Relaxed structures from a DFT study of TaCl5 adsorbed on bare C54-TiSi2(001)

They can include metastable forms and reference structures, such as a clean host or a free molecule. Learned potentials proposed many of the starting structures, and made any amorphous part.

A slab (5 Cl, 64 Si, 1 Ta and 32 Ti atoms), relaxed in vdW-DF2 with the first 48 atoms held:
102
Lattice="12.8861 0 0 -1.8106 12.8293 0 0 0 27.729" pbc="T T F"
Si 5.096 0.261 5.135
Ti 2.303 0.802 5.135
Si 12.396 1.342 5.135
Si 9.702 1.865 5.135
Ti 6.909 2.405 5.135
Si 4.116 2.946 5.135
Si 1.421 3.468 5.135
Ti 11.515 4.009 5.135
Si 8.722 4.55 5.135
Si 6.028 5.072 5.135
Ti 3.235 5.613 5.135
Si 0.442 6.154 5.135
Si 10.634 6.676 5.135
Ti 7.841 7.217 5.135
Si 5.048 7.757 5.135
Si 2.354 8.28 5.135
Ti -0.44 8.82 5.135
Si 9.654 9.361 5.135
Si 6.959 9.883 5.135
Ti 4.166 10.424 5.135
Si 1.373 10.964 5.135
Si -1.321 11.486 5.135
Ti 8.773 12.027 5.135
Si 5.979 12.568 5.135
Ti 0 0 7.319
Si 10.093 0.541 7.319
Si 7.399 1.063 7.319
Ti 4.606 1.604 7.319
Si 1.813 2.144 7.319
Si 12.005 2.666 7.319
Ti 9.212 3.207 7.319
Si 6.419 3.749 7.319
Si 3.725 4.27 7.319
Ti 0.931 4.811 7.319
Si 11.025 5.352 7.319
Si 8.331 5.873 7.319
Ti 5.538 6.415 7.319
Si 2.745 6.956 7.319
Si 0.05 7.478 7.319
Ti 10.144 8.019 7.319
Si 7.35 8.559 7.319
Si 4.656 9.081 7.319
Ti 1.864 9.622 7.319
Si -0.929 10.163 7.319
Si 9.262 10.685 7.319
Ti 6.469 11.226 7.319
Si 3.677 11.766 7.319
Si 0.982 12.288 7.319
Si 0.056 3.689 9.434
Si 0.963 1.003 9.458
Si 8.344 2.113 9.527
Si 5.515 2.714 9.482
Si 10.015 4.323 9.481
Ti 7.358 4.825 9.535
Si 1.9 5.815 9.539
Si 9.216 6.948 9.53
Si 6.47 7.452 9.466
Ti 3.705 8.014 9.54
Si 0.967 8.557 9.483
Si 11.074 9.006 9.492
Ti 8.308 9.641 9.522
Si 5.558 10.168 9.454
Si 2.773 10.723 9.53
Ti 0.03 11.204 9.535
Si 10.094 11.813 9.514
Ti 4.657 12.807 9.522
Si 3.74 0.617 9.566
Ti 11.096 1.602 9.615
Ti 2.717 3.237 9.585
Si 4.564 5.323 9.568
Ti -0.866 6.371 9.575
Si 7.456 12.318 9.577
Si 11.468 4.074 11.38
Si 5.941 1.459 11.521
Ti 0.48 2.314 11.591
Si 7.985 3.338 11.571
Si 6.709 6.333 11.618
Ti 1.574 7.321 11.642
Si 8.813 8.206 11.623
Ti 6.005 8.809 11.563
Si 3.199 9.54 11.645
Si 0.468 9.661 11.643
Ti 10.62 10.348 11.562
Si 5.141 11.242 11.595
Si -0.298 12.73 11.6
Si 1.222 4.787 11.738
Si 4.158 6.439 11.704
Si 11.465 7.814 11.665
Si 7.735 11.066 11.707
Ti 2.381 12.14 11.74
Ti 8.58 0.797 11.842
Si 3.273 1.936 11.784
Ti 5.247 3.967 11.756
Si 11.946 0.023 11.857
Ti 9.506 5.671 11.894
Si 10.809 1.97 12.524
Ta 4.786 1.617 13.839
Cl 7.298 0.876 14.223
Cl 5.559 3.958 14.226
Cl 9.487 5.554 14.181
Cl 2.502 12.013 14.22
Cl 2.797 2.124 15.078

A slab (5 Cl, 64 Si, 1 Ta and 32 Ti atoms), relaxed in optB88-vdW with the first 48 atoms held:
102
Lattice="12.6778 0 0 -1.7814 12.6219 0 0 0 27.2808" pbc="T T F"
Si 5.014 0.257 5.052
Ti 2.265 0.789 5.052
Si 12.195 1.321 5.052
Si 9.545 1.835 5.052
Ti 6.797 2.366 5.052
Si 4.05 2.899 5.052
Si 1.398 3.412 5.052
Ti 11.329 3.945 5.052
Si 8.581 4.476 5.052
Si 5.93 4.99 5.052
Ti 3.183 5.522 5.052
Si 0.434 6.054 5.052
Si 10.462 6.568 5.052
Ti 7.714 7.1 5.052
Si 4.966 7.632 5.052
Si 2.316 8.146 5.052
Ti -0.433 8.677 5.052
Si 9.498 9.21 5.052
Si 6.847 9.723 5.052
Ti 4.099 10.256 5.052
Si 1.351 10.787 5.052
Si -1.299 11.3 5.052
Ti 8.631 11.833 5.052
Si 5.883 12.365 5.052
Ti 0 0 7.201
Si 9.93 0.532 7.201
Si 7.279 1.046 7.201
Ti 4.532 1.578 7.201
Si 1.783 2.11 7.201
Si 11.811 2.623 7.201
Ti 9.063 3.156 7.201
Si 6.315 3.688 7.201
Si 3.665 4.201 7.201
Ti 0.916 4.733 7.201
Si 10.847 5.265 7.201
Si 8.196 5.779 7.201
Ti 5.448 6.311 7.201
Si 2.701 6.843 7.201
Si 0.049 7.357 7.201
Ti 9.98 7.889 7.201
Si 7.231 8.421 7.201
Si 4.581 8.934 7.201
Ti 1.834 9.466 7.201
Si -0.914 9.999 7.201
Si 9.113 10.512 7.201
Ti 6.364 11.045 7.201
Si 3.617 11.576 7.201
Si 0.966 12.089 7.201
Si 0.927 1.047 9.343
Ti 10.878 1.578 9.327
Si 8.169 2.086 9.342
Si -0.018 3.678 9.342
Si 1.836 5.764 9.347
Si 6.37 7.352 9.339
Si 0.908 8.434 9.348
Si 10.885 8.954 9.346
Si 5.456 9.99 9.333
Si 3.625 0.535 9.398
Si 5.425 2.642 9.354
Ti 2.717 3.157 9.417
Si 9.995 4.171 9.416
Ti 7.266 4.739 9.398
Si 4.535 5.257 9.383
Ti -0.89 6.313 9.427
Si 9.068 6.82 9.385
Ti 3.634 7.881 9.372
Ti 8.181 9.474 9.389
Si 2.752 10.522 9.378
Ti 0.01 11.051 9.411
Si 9.941 11.627 9.37
Si 7.292 12.099 9.385
Ti 4.564 12.603 9.386
Si 5.883 1.408 11.4
Si 7.793 3.268 11.407
Si 5.103 11.137 11.435
Si 11.292 0.308 11.54
Si 3.163 1.741 11.536
Ti 0.435 2.358 11.497
Si 2.186 4.618 11.482
Si -0.397 4.824 11.465
Si 6.693 6.209 11.461
Si 4.128 6.487 11.506
Ti 1.38 7.103 11.46
Si 11.27 7.827 11.475
Si 8.664 8.043 11.49
Ti 5.907 8.675 11.468
Si 3.166 9.273 11.497
Si 0.606 9.599 11.49
Ti 10.392 10.288 11.465
Si 7.678 10.879 11.508
Si -0.564 12.504 11.472
Ti 8.574 0.809 11.601
Si 10.405 2.788 11.559
Ti 5.015 3.897 11.572
Ti 2.335 11.864 11.575
Ti 9.525 5.499 11.657
Ta 4.637 1.55 13.592
Cl 9.46 5.431 13.923
Cl 7.115 0.916 13.959
Cl 5.28 3.882 13.996
Cl 2.418 11.798 14.009
Cl 2.47 2.073 14.49

A slab (64 Si and 32 Ti atoms), relaxed in vdW-DF2 with the first 48 atoms held:
96
Lattice="12.8861 0 0 -1.8106 12.8293 0 0 0 27.729" pbc="T T F"
Si 5.096 0.261 5.135
Ti 2.303 0.802 5.135
Si 12.396 1.342 5.135
Si 9.702 1.865 5.135
Ti 6.909 2.405 5.135
Si 4.116 2.946 5.135
Si 1.421 3.468 5.135
Ti 11.515 4.009 5.135
Si 8.722 4.55 5.135
Si 6.028 5.072 5.135
Ti 3.235 5.613 5.135
Si 0.442 6.154 5.135
Si 10.634 6.676 5.135
Ti 7.841 7.217 5.135
Si 5.048 7.757 5.135
Si 2.354 8.28 5.135
Ti -0.44 8.82 5.135
Si 9.654 9.361 5.135
Si 6.959 9.883 5.135
Ti 4.166 10.424 5.135
Si 1.373 10.964 5.135
Si -1.321 11.486 5.135
Ti 8.773 12.027 5.135
Si 5.979 12.568 5.135
Ti 0 0 7.319
Si 10.093 0.541 7.319
Si 7.399 1.063 7.319
Ti 4.606 1.604 7.319
Si 1.813 2.144 7.319
Si 12.005 2.666 7.319
Ti 9.212 3.207 7.319
Si 6.419 3.749 7.319
Si 3.725 4.27 7.319
Ti 0.931 4.811 7.319
Si 11.025 5.352 7.319
Si 8.331 5.873 7.319
Ti 5.538 6.415 7.319
Si 2.745 6.956 7.319
Si 0.05 7.478 7.319
Ti 10.144 8.019 7.319
Si 7.35 8.559 7.319
Si 4.656 9.081 7.319
Ti 1.864 9.622 7.319
Si -0.929 10.163 7.319
Si 9.262 10.685 7.319
Ti 6.469 11.226 7.319
Si 3.677 11.766 7.319
Si 0.982 12.288 7.319
Si 3.671 0.557 9.47
Si 8.224 2.17 9.522
Si 10.21 4.238 9.495
Ti 7.379 4.79 9.539
Si 4.598 5.372 9.48
Si 1.846 5.882 9.475
Si 9.191 6.95 9.5
Si 6.509 7.381 9.511
Ti 3.701 8.025 9.499
Si 0.921 8.591 9.479
Si 11.08 9.096 9.481
Si 5.517 10.151 9.481
Si 2.809 10.646 9.467
Ti 0.042 11.241 9.544
Si 10.121 11.827 9.534
Si 7.428 12.258 9.5
Si 0.905 1.052 9.558
Si 5.629 2.667 9.556
Ti 2.791 3.212 9.565
Si -0.044 3.76 9.567
Ti 11.974 6.448 9.555
Ti 8.292 9.604 9.569
Ti 4.62 12.824 9.577
Ti 11.013 1.613 9.677
Ti 2.392 12.007 11.532
Ti 8.645 0.742 11.637
Si 9.158 3.271 11.634
Ti 4.814 3.988 11.613
Ti 9.933 5.72 11.618
Si 4.154 6.608 11.636
Ti 1.445 7.266 11.586
Ti 6.008 8.743 11.564
Si 0.591 9.763 11.641
Ti 10.693 10.465 11.587
Si 3.419 1.602 11.699
Ti 0.644 2.485 11.69
Si 2.16 4.781 11.679
Si 6.615 6.101 11.728
Si 11.5 8.006 11.694
Si 8.854 8.09 11.677
Si 3.202 9.443 11.669
Si 7.518 11.011 11.665
Si 5.028 11.22 11.7
Si -0.412 12.744 11.705
Si 5.961 1.611 11.775
Si -0.325 4.99 11.753
Si 9.341 12.546 12.117
Si 11.044 1.988 12.499
